Relaxed structures from a DFT study of Sc on Si's site paired with one Si vacancy in ScSi (Cmcm)

They can include metastable forms and reference structures, such as a clean host or a free molecule. Learned potentials proposed many of the starting structures, and made any amorphous part.

A periodic cell (Sc49Si46), relaxed in r2SCAN:
95
Lattice="-7.9832 9.8915 0 7.9832 9.8915 0 7.9832 0 -10.9901" pbc="T T T"
Sc 7.991 1.363 -10.065
Sc 5.969 6.34 -10.063
Si 1.999 9.084 -10.098
Si 5.986 9.146 -10.079
Si 13.953 9.07 -10.079
Sc 11.922 11.256 -10.099
Si 7.975 14.034 -10.074
Si 11.95 14.033 -10.078
Sc 5.974 16.209 -10.059
Sc 9.971 16.203 -10.094
Si 7.968 4.135 -10.044
Sc 9.952 6.306 -10.023
Si 9.95 9.08 -10.021
Sc 4.006 11.266 -10.034
Sc 7.964 11.258 -10.027
Si 3.969 14.035 -10.043
Si 5.93 0.787 -8.287
Sc 0 8.503 -8.277
Sc 3.991 8.512 -8.256
Sc 5.96 3.57 -8.232
Si 3.97 5.731 -8.239
Si 7.947 5.749 -8.222
Sc 7.943 8.518 -8.217
Sc 11.949 8.52 -8.238
Si 1.989 10.668 -8.235
Si 5.986 10.689 -8.23
Si 9.96 10.69 -8.219
Sc 1.98 13.45 -8.174
Sc 5.981 13.46 -8.235
Sc 9.965 13.453 -8.234
Si 3.985 15.649 -8.229
Si 7.984 15.623 -8.247
Sc -0.118 11.292 -6.578
Sc 4.013 11.287 -6.458
Sc 3.995 1.374 -6.389
Si 3.973 4.154 -6.393
Si 7.952 4.176 -6.401
Sc 1.979 6.329 -6.412
Sc 5.947 6.331 -6.381
Si -2.012 9.095 -6.45
Si 1.966 9.136 -6.393
Si 5.963 9.101 -6.374
Si 9.962 9.101 -6.385
Sc 7.964 11.267 -6.387
Si 7.977 14.04 -6.4
Si 4 14.078 -6.408
Sc 1.977 16.235 -6.407
Sc 5.999 16.221 -6.429
Sc 1.985 3.564 -4.562
Si -0.004 5.736 -4.569
Si 3.956 5.758 -4.564
Si 7.938 5.767 -4.559
Sc -0.063 8.489 -4.567
Sc 3.956 8.543 -4.553
Sc 7.962 8.526 -4.554
Si -1.944 10.669 -4.579
Si 5.944 10.686 -4.551
Si 9.979 10.686 -4.562
Sc 5.971 13.464 -4.566
Sc 2.002 13.718 -4.578
Si 4.01 15.666 -4.571
Sc 4.014 18.414 -4.575
Sc 5.981 3.554 -4.544
Sc 1.768 10.94 -4.436
Sc -3.943 11.269 -2.772
Si -0.013 4.137 -2.734
Si 3.972 4.155 -2.734
Sc -1.988 6.339 -2.729
Sc 1.97 6.293 -2.715
Sc 5.946 6.339 -2.727
Si 1.962 9.032 -2.692
Si -2.034 9.104 -2.724
Si 5.967 9.101 -2.717
Sc 7.975 11.26 -2.727
Si -0.027 14.05 -2.726
Si 3.992 14.068 -2.729
Sc 1.985 16.231 -2.729
Si 1.998 18.99 -2.748
Sc 4.04 11.284 -2.628
Sc -0.345 11.281 -2.424
Sc 1.967 13.434 -0.968
Sc -2.009 3.564 -0.904
Sc 1.989 3.556 -0.896
Si -0.014 5.714 -0.884
Si 3.962 5.74 -0.884
Sc -3.973 8.525 -0.908
Sc -0.034 8.469 -0.866
Sc 3.953 8.501 -0.871
Si -5.932 10.69 -0.914
Si 1.904 10.662 -0.93
Si 5.995 10.678 -0.881
Sc -2.03 13.549 -0.895
Si 3.989 15.645 -0.907
Si -0.025 15.651 -0.908
Sc 0.002 18.413 -0.911

A periodic cell (Sc49Si46), relaxed in r2SCAN:
95
Lattice="-7.9832 9.8915 0 7.9832 9.8915 0 7.9832 0 -10.9901" pbc="T T T"
Sc 8.001 1.38 -10.11
Si 4.008 4.159 -10.104
Si 7.987 4.153 -10.097
Sc 6.002 6.334 -10.085
Sc 9.965 6.335 -10.068
Si 2.018 9.106 -10.123
Si 6.015 9.143 -10.104
Si 13.985 9.106 -10.111
Sc 11.97 11.271 -10.108
Si 3.98 14.083 -10.088
Si 8.012 14.072 -10.095
Sc 6.004 16.239 -10.09
Sc 10.017 16.228 -10.115
Si 9.993 9.1 -10.047
Sc 3.968 11.293 -10.038
Sc 8.098 11.297 -9.92
Si 6.004 0.803 -8.278
Sc 5.999 3.567 -8.263
Si 4.011 5.736 -8.258
Sc 0.038 8.523 -8.28
Sc 11.998 8.525 -8.258
Si 1.995 10.694 -8.267
Si 5.991 10.674 -8.262
Sc 1.999 13.464 -8.262
Sc 6.001 13.455 -8.323
Sc 10.005 13.466 -8.265
Si 8.017 15.646 -8.274
Si 3.996 15.654 -8.268
Si 7.98 5.737 -8.25
Sc 3.991 8.517 -8.241
Sc 7.981 8.508 -8.22
Si 10.033 10.684 -8.21
Si -1.969 9.086 -6.475
Sc 0.017 11.264 -6.47
Sc 3.975 11.271 -6.462
Si 4.012 14.04 -6.454
Si 7.996 14.032 -6.452
Sc 6.012 16.203 -6.474
Sc 4.042 1.37 -6.398
Si 4.014 4.147 -6.419
Si 7.989 4.148 -6.423
Sc 2.012 6.345 -6.433
Sc 5.994 6.317 -6.403
Si 5.981 9.088 -6.399
Si 9.994 9.075 -6.418
Si 1.995 9.151 -6.418
Sc 7.973 11.26 -6.432
Sc 2.007 16.214 -6.438
Sc 2.006 3.569 -4.602
Si 0.011 5.719 -4.622
Si 3.993 5.758 -4.6
Sc 0.032 8.475 -4.641
Sc 3.971 8.53 -4.599
Sc 7.979 8.526 -4.596
Si -1.907 10.666 -4.576
Si 5.929 10.695 -4.593
Si 9.968 10.683 -4.626
Sc 5.992 13.452 -4.61
Sc 2.028 13.554 -4.612
Si 4.018 15.636 -4.623
Si 0.022 15.656 -4.599
Sc 4.028 18.398 -4.635
Sc 6.014 3.548 -4.539
Sc 0.342 11.287 -3.081
Sc -4.044 11.29 -2.88
Si 0.01 4.142 -2.773
Si 3.989 4.181 -2.778
Sc -1.972 6.298 -2.792
Sc 1.986 6.344 -2.778
Sc 5.996 6.344 -2.777
Si -1.964 9.037 -2.815
Si 2.032 9.109 -2.783
Si 5.983 9.103 -2.759
Sc 7.988 11.265 -2.779
Si 0.025 14.055 -2.78
Si 4.009 14.052 -2.772
Sc 2.035 16.235 -2.78
Si 2.013 18.998 -2.79
Sc 3.941 11.274 -2.734
Sc -1.774 10.946 -1.073
Sc -3.959 8.548 -0.954
Si -5.946 10.691 -0.956
Sc 2 13.451 -0.962
Sc 0.019 18.422 -0.953
Sc -1.987 3.569 -0.945
Sc 2.01 3.577 -0.941
Si 0.001 5.741 -0.938
Si -3.959 5.763 -0.943
Si 3.97 5.779 -0.936
Sc 0.061 8.495 -0.94
Sc 3.967 8.527 -0.931
Si 1.943 10.674 -0.927
Si 5.985 10.691 -0.945
Sc -2.004 13.722 -0.928
Si 0.043 15.663 -0.947
